Relaxed structures from a DFT study of the etch step *Pt + *Br → PtBr(g) (the Pt is an adatom, and takes Br from the terrace) on Pt(111) with 0.9 Br per nm² on its terrace

They can include metastable forms and reference structures, such as a clean host or a free molecule. Learned potentials proposed many of the starting structures, and made any amorphous part.

A slab (BrPt65), relaxed in r2SCAN+rVV10 with the first 32 atoms held:
66
Lattice="11.1024 0 0 -5.5512 9.615 0 0 0 22.5" pbc="T T F"
Pt 0 1.603 6
Pt 2.776 1.603 6
Pt 5.551 1.603 6
Pt 8.327 1.603 6
Pt -1.388 4.006 6
Pt 1.388 4.006 6
Pt 4.163 4.006 6
Pt 6.939 4.006 6
Pt -2.776 6.41 6
Pt 0 6.41 6
Pt 2.776 6.41 6
Pt 5.551 6.41 6
Pt -4.163 8.814 6
Pt -1.388 8.814 6
Pt 1.388 8.814 6
Pt 4.163 8.814 6
Pt 1.388 0.801 8.266
Pt 4.163 0.801 8.266
Pt 6.939 0.801 8.266
Pt 9.715 0.801 8.266
Pt 0 3.205 8.266
Pt 2.776 3.205 8.266
Pt 5.551 3.205 8.266
Pt 8.327 3.205 8.266
Pt -1.388 5.609 8.266
Pt 1.388 5.609 8.266
Pt 4.163 5.609 8.266
Pt 6.939 5.609 8.266
Pt -2.776 8.012 8.266
Pt 0 8.012 8.266
Pt 2.776 8.012 8.266
Pt 5.551 8.012 8.266
Pt 5.551 0.009 10.502
Pt 1.396 2.424 10.53
Pt 4.172 2.399 10.501
Pt 6.934 2.401 10.499
Pt 9.709 2.407 10.502
Pt 0.007 4.812 10.52
Pt 2.778 4.802 10.515
Pt 5.554 4.835 10.542
Pt 8.326 4.802 10.502
Pt -4.167 7.215 10.505
Pt -1.366 7.209 10.53
Pt 1.384 7.217 10.515
Pt 4.146 7.202 10.537
Pt -2.802 9.6 10.533
Pt 2.801 9.604 10.542
Pt 5.552 9.611 10.505
Pt -0.025 1.605 12.768
Pt 2.834 1.603 12.811
Pt 5.572 1.615 12.825
Pt 8.299 1.646 12.81
Pt 1.392 3.892 12.808
Pt -1.379 4.012 12.794
Pt 4.161 3.961 12.802
Pt 6.962 3.961 12.81
Pt 5.584 6.293 12.807
Pt -2.787 6.388 12.767
Pt 2.834 6.445 12.761
Pt -0.097 6.471 12.808
Pt 1.346 8.835 12.801
Pt -4.067 8.87 12.799
Pt -1.36 8.865 12.812
Pt 4.078 8.901 12.807
Pt 1.385 5.607 14.683
Br 5.575 8.026 14.736

A slab (BrPt65), relaxed in r2SCAN+rVV10 with the first 32 atoms held:
66
Lattice="11.1024 0 0 -5.5512 9.615 0 0 0 22.5" pbc="T T F"
Pt 0 1.603 6
Pt 2.776 1.603 6
Pt 5.551 1.603 6
Pt 8.327 1.603 6
Pt -1.388 4.006 6
Pt 1.388 4.006 6
Pt 4.163 4.006 6
Pt 6.939 4.006 6
Pt -2.776 6.41 6
Pt 0 6.41 6
Pt 2.776 6.41 6
Pt 5.551 6.41 6
Pt -4.163 8.814 6
Pt -1.388 8.814 6
Pt 1.388 8.814 6
Pt 4.163 8.814 6
Pt 1.388 0.801 8.266
Pt 4.163 0.801 8.266
Pt 6.939 0.801 8.266
Pt 9.715 0.801 8.266
Pt 0 3.205 8.266
Pt 2.776 3.205 8.266
Pt 5.551 3.205 8.266
Pt 8.327 3.205 8.266
Pt -1.388 5.609 8.266
Pt 1.388 5.609 8.266
Pt 4.163 5.609 8.266
Pt 6.939 5.609 8.266
Pt -2.776 8.012 8.266
Pt 0 8.012 8.266
Pt 2.776 8.012 8.266
Pt 5.551 8.012 8.266
Pt 2.775 0.034 10.498
Pt 5.551 0.034 10.497
Pt 8.343 0.008 10.546
Pt 11.083 0.009 10.546
Pt -1.389 2.423 10.511
Pt 1.383 2.415 10.509
Pt 4.163 2.442 10.536
Pt 6.942 2.415 10.508
Pt -2.778 4.825 10.509
Pt 0.001 4.825 10.509
Pt 2.786 4.808 10.521
Pt 5.539 4.809 10.521
Pt -4.169 7.222 10.51
Pt -1.388 7.246 10.49
Pt 1.391 7.221 10.51
Pt 4.163 7.229 10.532
Pt 2.626 6.488 12.733
Pt 5.697 6.49 12.733
Pt 0.002 1.673 12.803
Pt 2.774 1.654 12.809
Pt 5.548 1.653 12.809
Pt 8.318 1.672 12.803
Pt -1.391 4.044 12.803
Pt 1.373 4.043 12.795
Pt 6.946 4.043 12.794
Pt -2.722 6.461 12.789
Pt -0.058 6.462 12.789
Pt -4.118 8.899 12.787
Pt -1.389 8.881 12.798
Pt 1.34 8.898 12.787
Pt 4.16 4.01 12.896
Pt 4.162 8.887 12.899
Pt 4.161 5.921 14.669
Br 4.169 8.271 15.393

A slab (BrPt65), relaxed in r2SCAN+rVV10 with the first 32 atoms held:
66
Lattice="11.1024 0 0 -5.5512 9.615 0 0 0 22.5" pbc="T T F"
Pt 0 1.603 6
Pt 2.776 1.603 6
Pt 5.551 1.603 6
Pt 8.327 1.603 6
Pt -1.388 4.006 6
Pt 1.388 4.006 6
Pt 4.163 4.006 6
Pt 6.939 4.006 6
Pt -2.776 6.41 6
Pt 0 6.41 6
Pt 2.776 6.41 6
Pt 5.551 6.41 6
Pt -4.163 8.814 6
Pt -1.388 8.814 6
Pt 1.388 8.814 6
Pt 4.163 8.814 6
Pt 1.388 0.801 8.266
Pt 4.163 0.801 8.266
Pt 6.939 0.801 8.266
Pt 9.715 0.801 8.266
Pt 0 3.205 8.266
Pt 2.776 3.205 8.266
Pt 5.551 3.205 8.266
Pt 8.327 3.205 8.266
Pt -1.388 5.609 8.266
Pt 1.388 5.609 8.266
Pt 4.163 5.609 8.266
Pt 6.939 5.609 8.266
Pt -2.776 8.012 8.266
Pt 0 8.012 8.266
Pt 2.776 8.012 8.266
Pt 5.551 8.012 8.266
Pt 0.002 0.023 10.542
Pt -1.385 2.405 10.511
Pt 1.391 2.405 10.517
Pt 4.17 2.429 10.526
Pt 6.934 2.407 10.503
Pt -2.755 4.797 10.541
Pt 0.003 4.809 10.516
Pt 5.544 4.815 10.518
Pt -1.393 7.217 10.491
Pt 1.413 7.204 10.526
Pt 4.167 7.201 10.518
Pt 6.915 7.197 10.522
Pt -2.773 9.606 10.491
Pt -0.003 9.613 10.496
Pt 2.776 9.608 10.503
Pt 2.764 4.8 10.561
Pt -0.005 1.491 12.798
Pt 2.797 1.537 12.771
Pt 5.576 1.553 12.808
Pt 8.31 1.592 12.77
Pt 4.203 3.859 12.826
Pt 6.899 4.002 12.793
Pt -1.486 4.056 12.796
Pt 1.49 4.064 12.786
Pt -2.749 6.457 12.807
Pt -0.045 6.459 12.77
Pt 2.669 6.516 12.825
Pt 5.661 6.472 12.805
Pt -4.108 8.812 12.807
Pt -1.373 8.821 12.822
Pt 4.141 8.78 12.793
Pt 1.358 8.858 12.808
Br 0.008 3.207 14.723
Pt 4.168 5.61 14.664

A slab (BrPt65), relaxed in r2SCAN+rVV10 with the first 32 atoms held:
66
Lattice="11.1024 0 0 -5.5512 9.615 0 0 0 22.5" pbc="T T F"
Pt 0 1.603 6
Pt 2.776 1.603 6
Pt 5.551 1.603 6
Pt 8.327 1.603 6
Pt -1.388 4.006 6
Pt 1.388 4.006 6
Pt 4.163 4.006 6
Pt 6.939 4.006 6
Pt -2.776 6.41 6
Pt 0 6.41 6
Pt 2.776 6.41 6
Pt 5.551 6.41 6
Pt -4.163 8.814 6
Pt -1.388 8.814 6
Pt 1.388 8.814 6
Pt 4.163 8.814 6
Pt 1.388 0.801 8.266
Pt 4.163 0.801 8.266
Pt 6.939 0.801 8.266
Pt 9.715 0.801 8.266
Pt 0 3.205 8.266
Pt 2.776 3.205 8.266
Pt 5.551 3.205 8.266
Pt 8.327 3.205 8.266
Pt -1.388 5.609 8.266
Pt 1.388 5.609 8.266
Pt 4.163 5.609 8.266
Pt 6.939 5.609 8.266
Pt -2.776 8.012 8.266
Pt 0 8.012 8.266
Pt 2.776 8.012 8.266
Pt 5.551 8.012 8.266
Pt -1.371 2.398 10.509
Pt 1.4 2.403 10.51
Pt 4.18 2.415 10.546
Pt 6.957 2.395 10.511
Pt -2.767 4.8 10.509
Pt 0.008 4.818 10.52
Pt 2.792 4.8 10.531
Pt 5.55 4.789 10.547
Pt -4.133 7.195 10.497
Pt -1.353 7.193 10.538
Pt 1.385 7.202 10.521
Pt 4.171 7.203 10.51
Pt -5.52 9.598 10.491
Pt -2.746 9.598 10.498
Pt 0.012 9.613 10.509
Pt 2.791 9.606 10.509
Pt 1.386 3.842 12.733
Pt 2.92 6.498 12.734
Pt 0.019 1.531 12.79
Pt 2.828 1.522 12.786
Pt 5.611 1.566 12.803
Pt 8.362 1.586 12.803
Pt -1.359 3.981 12.794
Pt 7.005 3.979 12.804
Pt -2.729 6.388 12.81
Pt 5.651 6.411 12.788
Pt -4.103 8.783 12.799
Pt -1.342 8.791 12.81
Pt 1.428 8.807 12.795
Pt 4.238 8.838 12.79
Pt 4.229 3.975 12.899
Pt 0.007 6.41 12.897
Pt 1.659 5.454 14.671
Br 3.696 4.275 15.393

A slab (BrPt65), relaxed in r2SCAN+rVV10 with the first 32 atoms held:
66
Lattice="11.1024 0 0 -5.5512 9.615 0 0 0 22.5" pbc="T T F"
Pt 0 1.603 6
Pt 2.776 1.603 6
Pt 5.551 1.603 6
Pt 8.327 1.603 6
Pt -1.388 4.006 6
Pt 1.388 4.006 6
Pt 4.163 4.006 6
Pt 6.939 4.006 6
Pt -2.776 6.41 6
Pt 0 6.41 6
Pt 2.776 6.41 6
Pt 5.551 6.41 6
Pt -4.163 8.814 6
Pt -1.388 8.814 6
Pt 1.388 8.814 6
Pt 4.163 8.814 6
Pt 1.388 0.801 8.266
Pt 4.163 0.801 8.266
Pt 6.939 0.801 8.266
Pt 9.715 0.801 8.266
Pt 0 3.205 8.266
Pt 2.776 3.205 8.266
Pt 5.551 3.205 8.266
Pt 8.327 3.205 8.266
Pt -1.388 5.609 8.266
Pt 1.388 5.609 8.266
Pt 4.163 5.609 8.266
Pt 6.939 5.609 8.266
Pt -2.776 8.012 8.266
Pt 0 8.012 8.266
Pt 2.776 8.012 8.266
Pt 5.551 8.012 8.266
Pt 0 0.003 10.5
Pt 2.775 0.003 10.5
Pt 4.171 2.382 10.51
Pt 6.939 2.391 10.511
Pt 9.707 2.382 10.51
Pt 0.003 4.789 10.525
Pt 2.773 4.789 10.525
Pt 5.558 4.797 10.505
Pt 8.32 4.797 10.505
Pt -4.163 7.221 10.497
Pt -1.399 7.192 10.501
Pt 1.388 7.21 10.525
Pt 4.175 7.193 10.502
Pt 0.012 9.595 10.536
Pt 2.764 9.595 10.536
Pt 1.388 2.427 10.556
Pt -0.144 6.428 12.718
Pt 2.92 6.429 12.719
Pt -0.015 1.566 12.805
Pt 2.791 1.566 12.805
Pt 5.558 1.578 12.816
Pt 8.319 1.578 12.815
Pt -1.42 3.97 12.778
Pt 4.196 3.971 12.778
Pt 6.939 3.967 12.804
Pt -2.832 6.395 12.794
Pt 5.608 6.396 12.794
Pt -4.164 8.811 12.803
Pt -1.414 8.828 12.793
Pt 4.19 8.829 12.794
Pt 1.388 3.934 12.89
Pt 1.388 8.804 12.918
Pt 1.388 6.821 14.694
Br 1.388 4.496 15.391

A slab (BrPt65), relaxed in r2SCAN+rVV10 with the first 32 atoms held:
66
Lattice="11.1024 0 0 -5.5512 9.615 0 0 0 22.5" pbc="T T F"
Pt 0 1.603 6
Pt 2.776 1.603 6
Pt 5.551 1.603 6
Pt 8.327 1.603 6
Pt -1.388 4.006 6
Pt 1.388 4.006 6
Pt 4.163 4.006 6
Pt 6.939 4.006 6
Pt -2.776 6.41 6
Pt 0 6.41 6
Pt 2.776 6.41 6
Pt 5.551 6.41 6
Pt -4.163 8.814 6
Pt -1.388 8.814 6
Pt 1.388 8.814 6
Pt 4.163 8.814 6
Pt 1.388 0.801 8.266
Pt 4.163 0.801 8.266
Pt 6.939 0.801 8.266
Pt 9.715 0.801 8.266
Pt 0 3.205 8.266
Pt 2.776 3.205 8.266
Pt 5.551 3.205 8.266
Pt 8.327 3.205 8.266
Pt -1.388 5.609 8.266
Pt 1.388 5.609 8.266
Pt 4.163 5.609 8.266
Pt 6.939 5.609 8.266
Pt -2.776 8.012 8.266
Pt 0 8.012 8.266
Pt 2.776 8.012 8.266
Pt 5.551 8.012 8.266
Pt 5.549 0 10.509
Pt 8.33 0 10.509
Pt -1.386 2.402 10.51
Pt 1.388 2.425 10.53
Pt 4.163 2.402 10.509
Pt 6.94 2.404 10.507
Pt -2.777 4.81 10.51
Pt 0.001 4.808 10.52
Pt 2.774 4.807 10.52
Pt 5.553 4.811 10.51
Pt -4.163 7.216 10.5
Pt -1.369 7.2 10.53
Pt 1.387 7.209 10.52
Pt 4.144 7.2 10.531
Pt -5.547 9.613 10.5
Pt -2.779 9.613 10.501
Pt -0.011 1.578 12.796
Pt 2.789 1.578 12.795
Pt 5.56 1.608 12.796
Pt 8.322 1.608 12.797
Pt 1.388 3.929 12.816
Pt -1.402 3.999 12.785
Pt 4.179 3.998 12.786
Pt 6.94 4 12.798
Pt -2.803 6.413 12.796
Pt -0.067 6.45 12.815
Pt 5.581 6.412 12.796
Pt 2.847 6.451 12.813
Pt -4.163 8.814 12.8
Pt -1.401 8.838 12.795
Pt 1.39 8.832 12.785
Pt 4.18 8.839 12.796
Pt 1.395 5.614 14.729
Br 1.447 5.656 17.048
